Relaxed structures from a DFT study of anatase TiO2 with 4 Al for Ti and 2 O vacancies in 8 formula units; lowest arrangement found, stress-free

They can include metastable forms, forms that only their symmetry keeps from distorting, and reference structures, such as a clean host or a free molecule. Many lattices were held, and may come from another functional. Learned potentials proposed many of the starting structures, and made any amorphous part.

A crystal, started in the anatase structure (4 Al, 14 O and 4 Ti atoms), loosely relaxed in PBEsol with the lattice free:
22
Lattice="3.3776 3.7202 -0.1105 3.3313 -3.6736 0.0845 0.0323 0.2457 -9.8112" pbc="T T T"
O 3.496 -2.608 -8.871
O 3.168 2.208 -8.565
O 3.44 -0.311 -8.172
Al 3.387 -1.851 -7.221
Al 3.389 1.131 -7.063
O 5.155 1.567 -6.635
O 1.493 1.018 -6.514
O 3.471 -0.482 -5.727
O 3.214 2.599 -5.698
Ti 1.56 -0.623 -5.24
Al 4.909 -1.206 -4.948
O 1.376 0.982 -4.069
O 4.962 -0.149 -3.508
O 1.847 -1.252 -3.395
Ti 1.752 0.368 -2.366
Ti 5.007 0.949 -2.205
O 3.169 1.349 -1.779
O 3.509 -2.736 -1.531
O 1.818 -0.968 -0.784
O 4.858 -0.429 -0.72
Ti 3.304 2.927 -0.148
Al 3.443 -1.278 0.004

A crystal, started in the anatase structure (4 Al, 14 O and 4 Ti atoms), loosely relaxed in PBEsol with the lattice free:
22
Lattice="3.3429 3.7261 0.4259 3.3857 -3.7683 -0.4133 -0.0162 -1.054 -10.1307" pbc="T T T"
O 3.48 -3.065 -9.595
O 3.341 1.739 -8.653
O 3.136 -0.987 -8.385
Al 3.316 -2.698 -7.808
Ti 3.289 0.607 -7.365
O 5.146 0.243 -6.813
O 1.511 0.685 -6.692
O 3.233 -1.764 -5.869
O 3.435 1.688 -5.615
Al 5.04 -2.086 -5.485
Ti 5.046 1.109 -4.982
O 5.16 -0.675 -4.317
O 1.678 0.403 -3.8
O 4.816 1.403 -3.107
Ti 1.626 -0.73 -2.513
Al 4.996 -0.308 -2.53
O 3.483 -1.093 -1.96
O 3.19 3.075 -1.414
O 1.771 0.352 -0.762
Al 3.377 -3.422 -0.633
O 4.913 0.626 -0.59
Ti 3.383 -0.227 -0.129

A crystal, started in the anatase structure (4 Al, 14 O and 4 Ti atoms), loosely relaxed in PBEsol with the lattice free:
22
Lattice="3.3147 3.6837 0.1075 3.362 -3.7321 -0.1125 0.0036 -0.2764 -9.8376" pbc="T T T"
O 3.213 -2.595 -9.001
O 3.478 -0.075 -8.588
O 3.128 2.52 -8.131
Al 3.178 -3.358 -7.347
Ti 3.33 0.938 -7.167
O 5.086 1.227 -6.584
O 1.431 0.742 -6.475
O 3.463 -0.651 -5.613
O 3.063 2.621 -5.647
Ti 1.638 -1.02 -5.118
Ti 4.843 -1.665 -4.969
O 1.405 0.409 -3.865
O 5.097 1.461 -3.817
O 5.183 -1.098 -3.265
Al 5.059 0.446 -2.348
Al 1.686 1.107 -2.047
O 3.205 -2.497 -1.662
O 3.419 0.656 -1.728
O 5.157 -0.942 -0.844
O 1.492 -0.411 -0.769
Ti 3.251 -0.806 -0.319
Al 6.569 -0.151 -0.063

A crystal, started in the anatase structure (4 Al, 14 O and 4 Ti atoms), loosely relaxed in PBEsol with the lattice free:
22
Lattice="3.4069 3.7962 -0.0013 3.3169 -3.7058 -0.0173 0.0232 -0.0199 -9.7843" pbc="T T T"
O 3.509 -2.59 -9.052
O 3.418 -0.314 -8.415
O 3.186 2.328 -8.379
Al 3.442 -1.882 -7.394
Ti 3.47 1.084 -7.155
O 5.25 1.506 -6.671
O 1.52 0.943 -6.552
O 3.525 -0.657 -5.86
O 3.28 2.572 -5.687
Ti 1.571 -0.739 -5.26
Al 4.969 -1.37 -5.025
O 1.578 0.827 -4.104
O 5.097 -0.281 -3.64
O 1.598 -1.447 -3.488
Al 1.625 0.099 -2.462
Ti 4.983 0.769 -2.302
O 3.479 -2.828 -1.742
O 3.194 0.438 -1.686
O 1.562 -1.226 -0.894
O 5.134 -0.692 -0.843
Al 3.391 -1.051 -0.409
Ti 3.436 3.304 -0.089

A crystal, started in the anatase structure (4 Al, 14 O and 4 Ti atoms), relaxed in PBEsol with the lattice free:
22
Lattice="3.4164 3.6972 0.5529 3.3473 -3.6297 -0.5646 0.0155 -1.4033 -10.1684" pbc="T T T"
O 3.186 -3.022 -9.598
O 3.473 -0.951 -8.404
O 3.432 1.62 -8.242
Ti 3.39 -2.729 -7.777
Al 3.444 0.26 -7.004
O 1.574 0.046 -6.593
O 5.237 0.465 -6.513
O 3.527 -1.622 -5.985
Al 4.997 -2.504 -5.371
Ti 1.61 -1.934 -5.39
O 3.283 1.427 -5.444
O 1.456 -0.56 -4.128
O 5.12 -2.053 -3.62
O 5.24 0.55 -3.56
Ti 5.113 -0.733 -2.273
Al 1.678 -0.102 -2.349
O 3.241 -0.79 -1.849
O 3.568 3.004 -1.083
O 4.966 0.453 -0.599
O 1.791 0.909 -0.582
Ti 3.303 -3.207 -0.506
Al 3.314 0.099 -0.048

A crystal, started in the anatase structure (4 Al, 14 O and 4 Ti atoms), relaxed in r2SCAN+rVV10 with the lattice free:
22
Lattice="3.3999 3.6851 0.5592 3.3282 -3.6153 -0.5701 0.0137 -1.4141 -10.1706" pbc="T T T"
O 3.146 -3.012 -9.595
O 3.478 -0.952 -8.399
O 3.408 1.617 -8.246
Ti 3.378 -2.732 -7.774
Al 3.425 0.266 -7.017
O 1.575 0.013 -6.613
O 5.202 0.455 -6.51
O 3.517 -1.639 -5.974
O 3.25 1.425 -5.457
Al 4.976 -2.491 -5.354
Ti 1.593 -1.933 -5.398
O 1.441 -0.558 -4.134
O 5.125 -2.066 -3.613
O 5.188 0.539 -3.559
Al 1.678 -0.125 -2.36
Ti 5.084 -0.743 -2.268
O 3.21 -0.834 -1.846
O 3.559 3.006 -1.079
O 4.922 0.457 -0.61
O 1.797 0.915 -0.57
Ti 3.28 -3.17 -0.521
Al 3.295 0.106 -0.029

A crystal, started in the anatase structure (4 Al, 14 O and 4 Ti atoms), relaxed in LDA with the lattice free:
22
Lattice="3.3965 3.6437 0.5715 3.3257 -3.5759 -0.5792 0.0099 -1.4377 -10.1089" pbc="T T T"
O 3.15 -3.017 -9.543
O 3.459 -0.969 -8.359
O 3.4 1.562 -8.173
Ti 3.369 -2.739 -7.738
Al 3.423 0.209 -6.947
O 1.565 -0.009 -6.545
O 5.202 0.421 -6.456
O 3.505 -1.622 -5.966
Ti 1.595 -1.93 -5.38
O 3.257 1.375 -5.405
Al 4.963 -2.482 -5.342
O 1.437 -0.584 -4.101
O 5.086 -2.044 -3.605
O 5.224 0.514 -3.535
Al 1.663 -0.141 -2.339
Ti 5.083 -0.752 -2.243
O 3.217 -0.806 -1.825
O 3.548 2.939 -1.036
O 4.933 0.461 -0.61
O 1.777 0.909 -0.578
Ti 3.277 -3.135 -0.531
Al 3.296 0.125 -0.045
